Relaxed structures: Fm-3m ZrO2(111) on R-3m NaRhO2(0001)

3 cells of ZrO2(111) on 4 of NaRhO2(0001), with [11-2] along [1-210]; the film is strained by +0.0% and +0.0% in the plane and +0.2% along its normal. The learned potential PET-MAD placed the film on the substrate, for up to three pairs of terminations. DFT then relaxed up to 6 Å on each side of the interface, with the rest of the substrate held and the rest of the film rigid, and the same atoms of each slab alone.

The interface (16 Na, 74 O, 16 Rh and 21 Zr atoms), relaxed in r2SCAN+rVV10:
127
Lattice="-6.2216 0 0 3.1108 -5.3881 0 0 0 56" pbc="T T F"
Na -1.58 -4.508 7.373
Na -3.136 -1.814 7.373
O -3.101 -5.383 8.71
O -4.656 -2.689 8.71
O -1.566 -2.701 8.657
O -3.122 -0.007 8.657
Rh -3.118 -3.595 9.731
Rh 0.008 -3.586 9.683
Rh -4.673 -0.901 9.731
Rh -1.547 -0.892 9.683
O 1.54 -4.498 10.738
O -0.015 -1.804 10.738
O -1.541 -4.481 10.752
O -3.097 -1.787 10.752
Na -4.664 -2.694 12.221
Na -1.553 -2.696 12.227
Na -6.219 0 12.221
Na -3.108 -0.002 12.227
O -3.111 -3.592 13.712
O 0 -3.592 13.712
O -4.666 -0.898 13.712
O -1.555 -0.898 13.712
Rh -1.555 -4.49 14.74
Rh 1.555 -4.49 14.74
Rh -3.111 -1.796 14.74
Rh 0 -1.796 14.74
O -1.555 -2.694 15.769
O 1.555 -2.694 15.769
O -3.111 0 15.769
O 0 0 15.769
Na -3.111 -3.592 17.267
Na 0 -3.592 17.267
Na -4.666 -0.898 17.267
Na -1.555 -0.898 17.267
O -1.555 -4.49 18.764
O 1.555 -4.49 18.764
O -3.111 -1.796 18.764
O 0 -1.796 18.764
Rh -1.555 -2.694 19.793
Rh 1.555 -2.694 19.793
Rh -3.111 0 19.793
Rh 0 0 19.793
O -3.111 -3.592 20.821
O 0 -3.592 20.821
O -4.666 -0.898 20.821
O -1.555 -0.898 20.821
Na -1.556 -4.491 22.329
Na 1.554 -4.491 22.329
Na -3.111 -1.797 22.329
Na -0.003 -1.798 22.329
O -3.105 -5.385 23.838
O -4.659 -2.692 23.838
O -1.569 -2.702 23.832
O -3.121 -0.007 23.833
Rh 0.004 -3.591 24.846
Rh -1.551 -0.896 24.847
Rh -3.123 -3.6 24.875
Rh -4.675 -0.904 24.869
O 1.541 -4.501 25.843
O -0.001 -1.797 25.83
O -1.554 -4.484 25.871
O -3.105 -1.799 25.876
Na -1.502 -2.663 27.195
Na -3.157 -0.028 27.205
O -1.064 -2.007 29.42
O -4.026 -0.143 29.424
O 2.118 -3.766 29.515
Zr 0.06 -3.768 30.335
Zr -3.076 -1.981 30.317
Zr 0.028 -0.145 30.301
O -2.017 -3.793 31.02
O 1.051 -1.928 30.981
O -2.011 -0.191 31.025
O 0.062 -3.758 32.436
O -3.085 -1.983 32.427
O 0.042 -0.167 32.444
Zr -2.037 -3.772 33.21
Zr 1.077 -1.96 33.203
Zr -2.022 -0.175 33.212
O 2.119 -3.767 33.921
O -1 -1.97 33.909
O -4.099 -0.171 33.91
O -2.031 -3.766 35.398
O 1.08 -1.97 35.398
O -2.031 -0.174 35.398
Zr 2.117 -3.766 36.133
Zr -0.994 -1.97 36.133
Zr -4.105 -0.174 36.133
O 0.043 -3.766 36.867
O -3.068 -1.97 36.867
O 0.043 -0.174 36.867
O 2.117 -3.766 38.336
O -0.994 -1.97 38.336
O -4.105 -0.174 38.336
Zr 0.043 -3.766 39.071
Zr -3.068 -1.97 39.071
Zr 0.043 -0.174 39.071
O -2.031 -3.766 39.805
O 1.08 -1.97 39.805
O -2.031 -0.174 39.805
O 0.043 -3.766 41.275
O -3.068 -1.97 41.275
O 0.043 -0.174 41.275
Zr -2.031 -3.766 42.009
Zr 1.08 -1.97 42.009
Zr -2.031 -0.174 42.009
O 2.117 -3.766 42.744
O -0.994 -1.97 42.744
O -4.105 -0.174 42.744
O -2.031 -3.767 44.212
O 1.08 -1.971 44.212
O -2.031 -0.175 44.212
Zr 2.112 -3.766 44.941
Zr -0.999 -1.97 44.941
Zr -4.109 -0.174 44.941
O 0.043 -3.767 45.688
O -3.068 -1.971 45.688
O 0.043 -0.175 45.688
O 2.117 -3.767 47.095
O -0.994 -1.971 47.095
O -4.104 -0.175 47.095
Zr 0.039 -3.773 47.835
Zr -3.072 -1.977 47.835
Zr 0.039 -0.181 47.835
O -2.029 -3.765 48.629
O 1.082 -1.969 48.629
O -2.029 -0.173 48.629

The strained slab of Fm-3m ZrO2(111) alone (42 O and 21 Zr atoms), relaxed in r2SCAN+rVV10:
63
Lattice="-6.2216 0 0 3.1108 -5.3881 0 0 0 33.6" pbc="T T F"
O 2.113 -3.764 7.247
O -1.004 -1.971 7.249
O -4.108 -0.18 7.248
Zr 0.036 -3.769 8.037
Zr -3.076 -1.972 8.03
Zr 0.035 -0.177 8.037
O -2.034 -3.772 8.77
O 1.069 -1.972 8.77
O -2.035 -0.172 8.77
O 0.036 -3.767 10.18
O -3.075 -1.972 10.175
O 0.036 -0.176 10.18
Zr -2.038 -3.768 10.919
Zr 1.073 -1.972 10.919
Zr -2.038 -0.176 10.92
O 2.111 -3.767 11.653
O -1.002 -1.972 11.653
O -4.111 -0.176 11.653
O -2.038 -3.767 13.128
O 1.072 -1.971 13.128
O -2.038 -0.175 13.128
Zr 2.109 -3.767 13.863
Zr -1.002 -1.971 13.863
Zr -4.112 -0.175 13.863
O 0.036 -3.767 14.597
O -3.075 -1.971 14.597
O 0.035 -0.175 14.597
O 2.109 -3.767 16.066
O -1.002 -1.971 16.066
O -4.112 -0.175 16.066
Zr 0.036 -3.767 16.801
Zr -3.075 -1.971 16.801
Zr 0.035 -0.175 16.801
O -2.038 -3.767 17.535
O 1.072 -1.971 17.535
O -2.038 -0.175 17.535
O 0.036 -3.767 19.005
O -3.075 -1.971 19.005
O 0.035 -0.175 19.005
Zr -2.038 -3.767 19.739
Zr 1.072 -1.971 19.739
Zr -2.038 -0.175 19.739
O 2.109 -3.767 20.474
O -1.002 -1.971 20.474
O -4.112 -0.175 20.474
O -2.038 -3.768 21.942
O 1.072 -1.972 21.942
O -2.038 -0.176 21.942
Zr 2.105 -3.768 22.671
Zr -1.006 -1.972 22.671
Zr -4.117 -0.176 22.671
O 0.035 -3.768 23.418
O -3.076 -1.972 23.418
O 0.035 -0.176 23.418
O 2.11 -3.768 24.825
O -1.001 -1.972 24.825
O -4.112 -0.176 24.825
Zr 0.032 -3.774 25.565
Zr -3.079 -1.978 25.565
Zr 0.032 -0.182 25.565
O -2.037 -3.766 26.359
O 1.074 -1.97 26.359
O -2.037 -0.174 26.359
